Relaxed surfaces of ThYSi2 (P21/m)

Miller indices refer to the conventional cell with roughly a = 8.0 Å, b = 4.0 Å, c = 5.8 Å, beta = 90.4°. A slab's termination, or an adsorbate's site, needn't be the most stable one. Unless it was free, the lattice is the bulk crystal's, which may come from another functional.

A (001) slab (12 Si, 6 Th and 6 Y atoms), relaxed in r2SCAN:
24
Lattice="3.9373 0 0 0 8.0231 0 0 0 31.7774" pbc="T T F"
Y 2.953 5.504 7.966
Si 0.984 7.547 7.983
Th 2.953 1.379 9.219
Si 0.984 3.724 9.347
Si 2.953 4.282 10.779
Th 0.984 6.574 10.792
Si 2.953 0.384 12.221
Y 0.984 2.607 12.238
Y 2.953 5.516 13.668
Si 0.984 7.793 13.688
Th 2.953 1.537 15.203
Si 0.984 3.817 15.15
Si 2.953 4.406 16.627
Th 0.984 6.686 16.574
Si 2.953 0.43 18.09
Y 0.984 2.708 18.109
Y 2.953 5.617 19.539
Si 0.984 7.839 19.556
Th 2.953 1.65 20.985
Si 0.984 3.941 20.998
Si 2.953 4.499 22.43
Th 0.984 6.845 22.558
Si 2.953 0.677 23.795
Y 0.984 2.719 23.811

A (001) slab (12 Si, 6 Th and 6 Y atoms), relaxed in r2SCAN:
24
Lattice="3.9373 0 0 0 8.0231 0 0 0 31.8208" pbc="T T F"
Th 0.984 6.471 7.876
Si 2.953 4.416 8.152
Si 2.953 0.319 9.291
Y 0.984 2.624 9.297
Si 0.984 7.747 10.697
Y 2.953 5.523 10.825
Th 2.953 1.479 12.263
Si 0.984 3.774 12.264
Th 0.984 6.651 13.669
Si 2.953 4.35 13.754
Si 2.953 0.395 15.193
Y 0.984 2.644 15.196
Y 2.953 5.529 16.625
Si 0.984 7.779 16.628
Si 0.984 3.823 18.067
Th 2.953 1.523 18.152
Si 2.953 4.399 19.556
Th 0.984 6.694 19.558
Y 0.984 2.65 20.996
Si 2.953 0.426 21.124
Y 2.953 5.549 22.524
Si 0.984 7.854 22.53
Si 0.984 3.758 23.669
Th 2.953 1.703 23.945

A (210) slab (16 Si, 8 Th and 8 Y atoms), relaxed in r2SCAN:
32
Lattice="5.8572 0 0 -0.0686 11.2417 0 0 0 25.0522" pbc="T T F"
Si 5.055 2.485 7.874
Si 3.496 8.17 7.89
Th 5.024 5.493 8.019
Y 3.516 11.132 8.192
Si 2.136 6.244 8.626
Th 0.551 8.838 8.64
Si 0.613 0.638 8.739
Y 2.152 3.23 8.702
Si 3.566 5.307 10.628
Si 5.004 10.891 10.671
Y 3.534 8.284 10.841
Th 5.106 2.677 10.857
Y 2.151 0.461 11.422
Th 0.602 6.084 11.374
Si 2.159 3.467 11.594
Si 0.651 9.099 11.601
Si 3.561 2.468 13.458
Si 5 8.078 13.451
Y 3.569 5.475 13.631
Th 5.049 11.093 13.678
Th 0.614 3.258 14.196
Y 2.118 8.893 14.211
Si 2.154 0.628 14.424
Si 0.647 6.286 14.381
Si 5.108 5.297 16.313
Y 3.568 2.705 16.35
Th 5.1 8.339 16.412
Si 3.516 10.933 16.426
Y 2.136 6.045 16.861
Th 0.696 0.442 17.033
Si 0.665 3.451 17.179
Si 2.156 9.007 17.163

A (010) slab (12 Si, 6 Th and 6 Y atoms), relaxed in r2SCAN:
24
Lattice="5.8572 0 0 -0.0686 8.0228 0 0 0 25.4632" pbc="T T F"
Si 0.434 3.776 7.784
Th 5.217 6.611 7.825
Si 2.372 7.758 7.784
Y 3.516 2.591 7.89
Si 3.699 0.335 9.742
Th 0.689 1.461 9.714
Si 5.002 4.336 9.74
Y 2.147 5.459 9.748
Y 3.601 2.592 11.745
Th 5.128 6.601 11.744
Si 0.71 3.72 11.759
Si 2.168 7.713 11.751
Si 3.621 0.31 13.712
Th 0.66 1.422 13.719
Si 5.078 4.302 13.704
Y 2.187 5.431 13.719
Y 3.642 2.564 15.715
Si 0.786 3.687 15.723
Th 5.1 6.561 15.75
Si 2.09 7.688 15.721
Th 0.572 1.411 17.638
Y 2.273 5.431 17.574
Si 3.417 0.265 17.679
Si 5.354 4.247 17.679

A (102) slab (16 Si, 8 Th and 8 Y atoms), relaxed in r2SCAN:
32
Lattice="3.9373 0 0 0 17.1288 0 0 0 25.0492" pbc="T T F"
Si 0.984 10.57 8.024
Si 0.984 15.057 8.001
Th 0.984 0.875 8.203
Y 0.984 5.165 8.368
Th 2.953 12.721 8.534
Y 2.953 8.52 8.584
Si 2.953 3.057 8.968
Si 2.953 15.948 9.189
Si 0.984 2.977 10.535
Si 0.984 7.325 10.528
Th 0.984 10.504 10.955
Y 0.984 14.848 11.063
Y 2.953 0.914 11.311
Th 2.953 5.164 11.356
Si 2.953 8.335 11.726
Si 2.953 12.698 11.702
Si 0.984 12.63 13.347
Si 0.984 16.993 13.323
Th 0.984 3.035 13.693
Y 0.984 7.285 13.738
Y 2.953 10.48 13.986
Th 2.953 14.824 14.094
Si 2.953 0.874 14.521
Si 2.953 5.222 14.515
Si 0.984 9.38 15.86
Si 0.984 5.142 16.081
Th 0.984 12.607 16.515
Y 0.984 16.808 16.466
Y 2.953 3.034 16.681
Th 2.953 7.324 16.846
Si 2.953 10.271 17.048
Si 2.953 14.758 17.026

A (110) slab (12 Si, 6 Th and 6 Y atoms), relaxed in r2SCAN:
24
Lattice="5.8572 0 0 -0.0686 8.9369 0 0 0 25.7165" pbc="T T F"
Y 3.439 1.109 8.095
Si 0.409 2.035 8.33
Si 3.455 7.182 8.612
Th 0.509 8.08 9.137
Th 5.03 4.632 9.466
Si 2.15 5.645 9.979
Si 4.99 1.745 10.384
Y 2.089 2.757 10.842
Y 3.504 8.247 11.391
Si 0.694 0.308 11.852
Si 3.554 5.312 12.103
Th 0.59 6.297 12.566
Th 5.13 2.903 13.15
Si 2.166 3.888 13.614
Si 5.026 8.892 13.865
Y 2.216 0.953 14.326
Y 3.631 6.444 14.875
Si 0.73 7.455 15.332
Si 3.57 3.556 15.738
Th 0.69 4.569 16.25
Th 5.211 1.12 16.58
Si 2.265 2.018 17.104
Si 5.311 7.166 17.387
Y 2.281 8.092 17.622

A (10-2) slab (16 Si, 8 Th and 8 Y atoms), relaxed in r2SCAN:
32
Lattice="3.9373 0 0 0 17.0347 0 0 0 25.0535" pbc="T T F"
Si 2.953 8.872 7.89
Si 2.953 13.296 8.102
Th 2.953 1.602 8.262
Y 2.953 5.901 8.339
Y 0.984 11.183 8.522
Th 0.984 15.43 8.452
Si 0.984 3.74 8.989
Si 0.984 7.988 9.03
Si 2.953 16.618 10.503
Si 2.953 3.783 10.588
Th 2.953 9.077 11.044
Y 2.953 13.394 10.963
Y 0.984 1.677 11.309
Th 0.984 5.937 11.364
Si 0.984 15.549 11.606
Si 0.984 11.271 11.719
Si 2.953 11.331 13.334
Si 2.953 7.053 13.448
Y 2.953 3.891 13.744
Th 2.953 16.665 13.69
Th 0.984 13.525 14.009
Y 0.984 9.208 14.09
Si 0.984 1.784 14.465
Si 0.984 5.984 14.55
Si 2.953 14.614 16.023
Si 2.953 1.827 16.065
Y 2.953 11.419 16.531
Th 2.953 7.172 16.601
Y 0.984 16.701 16.715
Th 0.984 3.965 16.792
Si 0.984 9.306 16.952
Si 0.984 13.73 17.164

A (210) slab (12 Si, 6 Th and 6 Y atoms), relaxed in RPBE:
24
Lattice="5.8821 0 0 -0.0756 11.3061 0 0 0 22.2797" pbc="T T F"
Si 5.104 2.477 7.852
Si 3.508 8.171 7.853
Th 5.036 5.48 8.025
Y 3.544 11.159 8.161
Si 2.125 6.24 8.619
Th 0.548 8.858 8.626
Si 0.618 0.604 8.708
Y 2.144 3.216 8.711
Si 3.591 5.288 10.642
Si 4.995 10.916 10.688
Y 3.561 8.277 10.846
Th 5.118 2.629 10.878
Y 2.17 0.438 11.433
Th 0.613 6.086 11.402
Si 2.14 3.427 11.638
Si 0.661 9.105 11.592
Y 3.587 5.5 13.569
Si 5.113 8.112 13.572
Si 3.606 2.475 13.661
Th 5.108 11.163 13.654
Y 2.112 8.862 14.118
Th 0.695 3.235 14.254
Si 2.223 0.544 14.426
Si 0.627 6.238 14.427

A (210) slab with N added as an adsorbate (1 N, 12 Si, 6 Th and 6 Y atoms), relaxed in RPBE with the first 12 atoms held:
25
Lattice="5.8821 0 0 -0.0756 11.3061 0 0 0 22.2797" pbc="T T F"
Si 5.104 2.477 6.602
Si 3.508 8.171 6.603
Th 5.036 5.48 6.775
Y 3.544 11.159 6.911
Si 2.125 6.24 7.369
Th 0.548 8.858 7.376
Si 0.618 0.604 7.458
Y 2.144 3.216 7.461
Si 3.591 5.288 9.392
Si 4.995 10.916 9.438
Th 5.118 2.629 9.628
Y 3.561 8.277 9.596
Th 0.62 6.093 10.148
Y 2.152 0.428 10.154
Si 0.665 9.109 10.326
Si 2.133 3.437 10.403
Si 3.559 2.517 12.295
Y 3.576 5.552 12.297
Si 5.115 8.138 12.291
Th 5.169 11.214 12.532
Y 2.127 8.843 12.839
Th 0.711 3.248 13.13
Si 2.303 0.528 13.222
Si 0.576 6.292 13.174
N 0.747 1.143 13.885

A (210) slab with N added as an adsorbate (1 N, 12 Si, 6 Th and 6 Y atoms), relaxed in RPBE with the first 12 atoms held:
25
Lattice="5.8821 0 0 -0.0756 11.3061 0 0 0 22.2797" pbc="T T F"
Si 5.104 2.477 6.602
Si 3.508 8.171 6.603
Th 5.036 5.48 6.775
Y 3.544 11.159 6.911
Si 2.125 6.24 7.369
Th 0.548 8.858 7.376
Si 0.618 0.604 7.458
Y 2.144 3.216 7.461
Si 3.591 5.288 9.392
Si 4.995 10.916 9.438
Th 5.118 2.629 9.628
Y 3.561 8.277 9.596
Th 0.626 6.083 10.15
Y 2.19 0.438 10.17
Si 0.689 9.099 10.325
Si 2.143 3.433 10.359
Si 5.148 8.132 12.293
Y 3.636 5.487 12.374
Th 5.162 11.147 12.394
Si 3.734 2.33 12.527
Y 2.157 8.849 12.857
Si 2.283 0.423 13.167
Th 0.924 3.31 13.199
Si 0.633 6.316 13.163
N 3.058 3.65 13.525

A (001) slab (8 Si, 4 Th and 4 Y atoms), relaxed in RPBE:
16
Lattice="3.9638 0 0 0 8.0613 0 0 0 25.9633" pbc="T T F"
Y 2.973 5.552 7.967
Si 0.991 7.604 7.981
Th 2.973 1.394 9.229
Si 0.991 3.749 9.345
Si 2.973 4.318 10.791
Th 0.991 6.61 10.806
Si 2.973 0.39 12.218
Y 0.991 2.631 12.249
Y 2.973 5.595 13.714
Si 0.991 7.837 13.745
Th 2.973 1.617 15.157
Si 0.991 3.909 15.172
Si 2.973 4.478 16.618
Th 0.991 6.832 16.734
Si 2.973 0.622 17.982
Y 0.991 2.674 17.996

A (001) slab with N added as an adsorbate (1 N, 16 Si, 8 Th and 8 Y atoms), relaxed in RPBE with the first 20 atoms held:
33
Lattice="7.9277 0 0 0 8.0613 0 0 0 25.9633" pbc="T T F"
Y 2.973 5.552 6.717
Y 6.937 5.552 6.717
Si 0.991 7.604 6.731
Si 4.955 7.604 6.731
Th 2.973 1.394 7.979
Th 6.937 1.394 7.979
Si 0.991 3.749 8.095
Si 4.955 3.749 8.095
Si 2.973 4.318 9.541
Si 6.937 4.318 9.541
Th 0.991 6.61 9.556
Th 4.955 6.61 9.556
Si 2.973 0.39 10.968
Si 6.937 0.39 10.968
Y 0.991 2.631 10.999
Y 4.955 2.631 10.999
Y 2.973 5.595 12.464
Y 6.937 5.595 12.464
Si 0.991 7.837 12.495
Si 4.955 7.837 12.495
Th 2.971 1.598 13.905
Th 6.939 1.607 13.943
Si 0.991 3.885 13.914
Si 4.955 3.882 13.912
Si 2.974 4.503 15.293
Si 6.936 4.462 15.342
Th 0.957 6.796 15.459
Th 4.989 6.8 15.459
Si 2.972 0.432 16.838
Si 6.938 0.569 16.751
Y 1.08 2.659 16.853
Y 4.867 2.656 16.851
N 2.974 1.961 17.695

A (001) slab with N added as an adsorbate (1 N, 16 Si, 8 Th and 8 Y atoms), relaxed in RPBE with the first 20 atoms held:
33
Lattice="7.9277 0 0 0 8.0613 0 0 0 25.9633" pbc="T T F"
Y 2.973 5.552 6.717
Y 6.937 5.552 6.717
Si 0.991 7.604 6.731
Si 4.955 7.604 6.731
Th 2.973 1.394 7.979
Th 6.937 1.394 7.979
Si 0.991 3.749 8.095
Si 4.955 3.749 8.095
Si 2.973 4.318 9.541
Si 6.937 4.318 9.541
Th 0.991 6.61 9.556
Th 4.955 6.61 9.556
Si 2.973 0.39 10.968
Si 6.937 0.39 10.968
Y 0.991 2.631 10.999
Y 4.955 2.631 10.999
Y 2.973 5.595 12.464
Y 6.937 5.595 12.464
Si 0.991 7.837 12.495
Si 4.955 7.837 12.495
Th 2.973 1.604 13.911
Th 6.937 1.613 13.881
Si 1.012 3.891 13.874
Si 4.934 3.891 13.874
Si 6.937 4.384 15.27
Si 2.973 4.527 15.341
Th 0.879 6.847 15.663
Th 5.067 6.847 15.662
Si 2.973 0.7 16.758
Y 1.033 2.785 16.762
Y 4.913 2.785 16.763
Si 6.937 0.86 16.872
N 6.937 7.138 16.912

A (001) slab with N added as an adsorbate (1 N, 16 Si, 8 Th and 8 Y atoms), relaxed in RPBE with the first 20 atoms held:
33
Lattice="7.9277 0 0 0 8.0613 0 0 0 25.9633" pbc="T T F"
Y 2.973 5.552 6.717
Y 6.937 5.552 6.717
Si 0.991 7.604 6.731
Si 4.955 7.604 6.731
Th 2.973 1.394 7.979
Th 6.937 1.394 7.979
Si 0.991 3.749 8.095
Si 4.955 3.749 8.095
Si 2.973 4.318 9.541
Si 6.937 4.318 9.541
Th 0.991 6.61 9.556
Th 4.955 6.61 9.556
Si 2.973 0.39 10.968
Si 6.937 0.39 10.968
Y 0.991 2.631 10.999
Y 4.955 2.631 10.999
Y 2.973 5.595 12.464
Y 6.937 5.595 12.464
Si 0.991 7.837 12.495
Si 4.955 7.837 12.495
Si 0.994 3.872 13.803
Si 4.993 3.857 13.801
Th 2.961 1.616 13.926
Th 6.952 1.599 13.935
Si 2.985 4.457 15.329
Si 6.83 4.456 15.276
Th 4.941 6.857 15.477
Th 1.021 6.668 15.787
Si 2.978 0.691 16.746
Si 6.875 0.657 16.754
Y 4.929 2.735 16.759
Y 1.007 2.838 16.796
N 1.923 4.872 16.769

A (001) slab with N added as an adsorbate (1 N, 16 Si, 8 Th and 8 Y atoms), relaxed in RPBE with the first 20 atoms held:
33
Lattice="7.9277 0 0 0 8.0613 0 0 0 25.9633" pbc="T T F"
Y 2.973 5.552 6.717
Y 6.937 5.552 6.717
Si 0.991 7.604 6.731
Si 4.955 7.604 6.731
Th 2.973 1.394 7.979
Th 6.937 1.394 7.979
Si 0.991 3.749 8.095
Si 4.955 3.749 8.095
Si 2.973 4.318 9.541
Si 6.937 4.318 9.541
Th 0.991 6.61 9.556
Th 4.955 6.61 9.556
Si 2.973 0.39 10.968
Si 6.937 0.39 10.968
Y 0.991 2.631 10.999
Y 4.955 2.631 10.999
Y 2.973 5.595 12.464
Y 6.937 5.595 12.464
Si 0.991 7.837 12.495
Si 4.955 7.837 12.495
Th 2.941 1.602 13.929
Si 4.963 3.854 13.883
Si 0.964 3.951 13.865
Th 7.002 1.529 14.035
Si 6.889 4.423 15.336
Si 2.897 4.452 15.358
N 1.343 1.006 15.535
Th 4.906 6.786 15.477
Th 0.897 6.813 15.565
Si 2.885 0.634 16.754
Y 0.878 2.686 16.846
Y 4.877 2.734 16.772
Si 6.599 0.56 16.996
